Relaxed surfaces of InBi3Ta4O16 (P2)

Miller indices refer to the conventional cell with roughly a = 11.6 Å, b = 5.0 Å, c = 5.6 Å, beta = 90.3°. A slab's termination, or an adsorbate's site, needn't be the most stable one. Unless it was free, the lattice is the bulk crystal's, which may come from another functional.

A (100) slab (3 Bi, 1 In, 16 O and 4 Ta atoms), relaxed in r2SCAN with the first 8 atoms held:
24
Lattice="4.983 0 0 0 5.6461 0 0 0 26.389" pbc="T T F"
O 2.322 4.77 11.27
O 4.633 0.434 12.014
O 0.495 3.213 12.123
Bi 3.896 2.232 13.194
In 1.081 5.055 13.194
O 0.495 1.251 14.266
O 4.633 4.031 14.375
O 2.322 5.341 15.119
Bi 1.006 5.425 8.096
O 2.867 0.478 8.626
O 1.92 3.574 8.638
O 0.268 1.476 9.594
O 4.863 4.51 9.754
Ta 1.229 2.945 10.28
Ta 3.597 0.219 10.412
O 2.758 1.973 10.897
O 2.658 2.622 15.426
Ta 1.386 1.38 15.98
Ta 3.726 4.322 16.083
O 0.136 2.731 16.647
O 4.774 0.137 16.714
O 2.231 0.971 17.665
O 3.14 3.739 17.822
Bi 3.996 1.862 18.287

A (100) slab (6 Bi, 2 In, 32 O and 8 Ta atoms), relaxed in r2SCAN with the first 16 atoms held:
48
Lattice="5.6461 0 0 0 9.966 0 0 0 26.389" pbc="T T F"
O 4.77 2.661 11.27
O 4.77 7.644 11.27
O 0.434 0.35 12.014
O 0.434 5.333 12.014
O 3.213 4.488 12.123
O 3.213 9.471 12.123
Bi 2.232 1.087 13.194
In 5.055 3.902 13.194
Bi 2.232 6.07 13.194
In 5.055 8.885 13.194
O 1.251 4.488 14.266
O 1.251 9.471 14.266
O 4.031 0.35 14.375
O 4.031 5.333 14.375
O 5.341 2.661 15.119
O 5.341 7.644 15.119
Bi 5.287 3.869 7.956
Bi 2.52 6.101 8.048
O 0.648 6.812 8.505
O 3.51 3.011 8.572
O 0.554 2.258 8.706
O 3.525 7.692 8.8
O 4.657 5.024 9.647
O 4.419 0.167 9.732
O 1.881 4.906 9.703
O 1.622 9.834 9.662
Ta 0.26 1.155 10.271
Ta 3.058 8.833 10.279
Ta 3.138 3.522 10.416
Ta 0.268 6.409 10.427
O 1.874 7.356 10.937
O 1.918 2.258 10.966
O 2.547 7.241 15.423
O 2.591 2.373 15.452
Ta 4.196 1.426 15.962
Ta 1.327 8.505 15.973
Ta 1.406 3.85 16.11
Ta 4.204 6.138 16.118
O 5.454 0.041 16.742
O 2.843 4.851 16.727
O 0.045 5.15 16.657
O 2.584 9.889 16.686
O 0.94 2.709 17.589
O 3.911 7.241 17.683
O 0.955 7.994 17.817
O 3.817 1.829 17.884
Bi 1.945 1.118 18.341
Bi 4.824 8.852 18.433

A (100) slab (3 Bi, 1 In, 16 O and 4 Ta atoms), relaxed in r2SCAN with the first 10 atoms held:
24
Lattice="4.983 0 0 0 5.6461 0 0 0 25.367" pbc="T T F"
Bi 3.896 2.232 10.99
In 1.081 5.055 10.99
O 0.495 1.251 12.061
O 4.633 4.031 12.17
O 2.322 5.341 12.914
O 2.667 2.562 13.269
Ta 1.211 1.495 13.846
Ta 3.689 4.313 13.807
O 4.833 0.022 14.481
O 0.117 2.832 14.53
O 0.322 4.602 7.149
O 0.304 1.808 7.171
Ta 4.178 0.344 7.853
Ta 1.442 3.185 7.937
O 2.793 4.592 7.926
O 2.802 1.776 8.058
O 4.727 0.357 9.614
O 0.914 3.292 9.733
O 2.149 0.999 15.414
O 2.805 3.933 15.44
Bi 3.458 1.79 16.921
Bi 1.457 4.628 16.933
O 1.833 2.746 17.779
O 3.058 5.596 17.836

A (21-1) slab (12 Bi, 4 In, 64 O and 16 Ta atoms), relaxed in r2SCAN with the first 43 atoms held:
96
Lattice="7.5305 0 0 0.493 13.496 0 0 0 28.529" pbc="T T F"
O 6.758 2.564 11.71
O 6.315 13.261 11.873
O 3.425 8.169 12.015
Ta 5.469 7.513 12.328
Ta 1.699 7.552 12.318
O 7.144 6.572 12.502
In 0.22 4.346 12.56
Bi 0.453 11.102 12.573
O 1.989 5.667 12.661
Bi 4.045 11.205 12.74
O 1.936 3.134 12.842
Bi 3.772 4.473 12.766
Ta 2.348 1.271 12.94
Ta 6.101 1.241 12.966
O 4.338 1.935 12.991
O 0.576 0.677 13.26
O 5.728 9.006 13.467
O 4.632 6.392 13.63
O 3.702 13.095 13.646
O 2.338 10.535 13.811
O 6.716 3.096 14.2
O 1.535 8.005 14.152
O 5.921 0.318 14.718
O 3.46 4.524 14.89
O 4.955 11.124 14.863
O 2.525 1.725 15.054
O 7.658 10.129 15.196
Ta 2.171 9.473 15.508
Ta 5.932 9.513 15.499
In 4.454 6.306 15.74
O 3.847 8.532 15.683
O 6.223 7.627 15.841
Bi 4.686 13.063 15.753
Bi 0.474 6.434 15.946
Bi 0.748 13.165 15.92
O 6.169 5.094 16.023
Ta 2.804 3.202 16.146
Ta 6.582 3.231 16.12
O 1.04 3.895 16.172
O 4.81 2.637 16.441
O 2.43 10.967 16.647
O 7.442 1.559 16.827
O 1.335 8.352 16.81
O 1.674 4.843 7.679
O 6.467 11.731 8.292
O 2.372 0.757 8.539
O 4.346 6.66 8.522
O 7.207 6.378 8.753
O 1.823 11.281 8.826
O 5.294 3.738 8.945
Bi 7.632 10.075 9.02
Ta 1.417 5.373 9.317
In 3.437 2.3 9.45
Ta 5.645 5.569 9.355
O 5.212 1.157 9.465
Bi 3.682 8.378 9.547
Bi 7.035 2.366 9.561
Ta 2.344 12.885 9.735
O 0.014 0.04 9.846
Ta 6.096 12.744 9.841
O 4.279 12.303 10.026
O 2.602 4.032 10.131
O 2.059 7.043 10.148
O 7.462 4.551 10.373
O 5.531 8.382 10.554
O 6.868 11.083 10.684
O 2.471 1.015 11.07
O 5.016 5.862 11.086
O 2.146 11.897 11.531
O 0.809 9.122 11.627
O 6.574 12.393 16.893
O 3.125 5.44 17.083
O 5.758 9.871 17.408
O 1.946 13.301 17.684
O 2.773 2.567 18
O 0.888 5.622 18.336
O 6.196 3.817 18.37
O 4.477 12.168 18.391
O 0.642 10.893 18.691
Ta 2.672 11.713 18.681
O 4.799 6.234 18.823
Ta 6.426 11.734 18.761
Ta 2.867 5.708 18.946
In 1.166 8.794 18.921
Bi 0.712 1.067 19.179
Bi 4.529 2.68 19.177
Ta 6.645 5.658 19.196
Bi 4.978 8.803 19.192
O 6.973 7.696 19.26
O 2.924 9.945 19.331
O 6.957 13.378 19.493
O 2.471 7.323 19.725
O 3.363 4.251 20.027
O 5.842 10.513 20.084
O 2.285 12.881 20.097
O 6.773 5.148 20.843

A (001) slab (6 Bi, 2 In, 32 O and 8 Ta atoms), relaxed in r2SCAN with the first 20 atoms held:
48
Lattice="4.983 0 0 0 11.5042 0 0 0 25.3566" pbc="T T F"
O 0.117 3.939 10.454
Ta 1.211 9.049 10.646
O 2.667 2.694 10.789
Bi 3.896 0.435 11.235
Bi 3.594 6.187 11.235
O 2.667 9.679 11.682
Ta 1.211 3.325 11.825
O 0.117 8.435 12.016
O 0.495 1.555 12.16
O 2.085 5.056 12.268
O 2.913 7.417 13.089
O 4.633 10.853 13.092
O 4.833 4.035 13.264
Ta 3.689 9.232 13.458
O 2.322 2.487 13.671
In 1.081 0.58 14.055
Bi 1.364 6.332 14.055
O 2.322 10.176 14.439
Ta 3.689 3.432 14.651
O 4.833 8.629 14.845
O 4.898 10.65 7.294
O 3.083 8.1 7.398
O 4.759 3.839 7.63
O 2.492 2.078 8.009
Bi 1.791 6.507 8.161
In 1.211 0.546 8.304
Ta 3.958 9.478 8.335
Ta 3.77 3.177 8.93
O 2.395 10.352 9.048
O 0.216 8.148 9.06
O 2.932 5.103 9.3
O 4.756 1.481 9.427
O 4.962 10.418 10.047
O 2.304 7.487 10.084
O 2.569 4.974 15.162
O 0.124 2.222 15.258
O 2.034 7.485 15.914
O 0.243 11.13 15.883
O 4.704 4.492 16.185
O 2.716 2.284 16.269
Ta 1.139 9.313 16.31
Ta 1.136 3.241 16.875
Bi 3.317 6.095 17.058
O 2.542 10.275 17.165
Bi 3.851 0.398 17.285
O 0.157 8.855 17.692
O 1.961 4.696 17.81
O 0.481 2.212 18.15
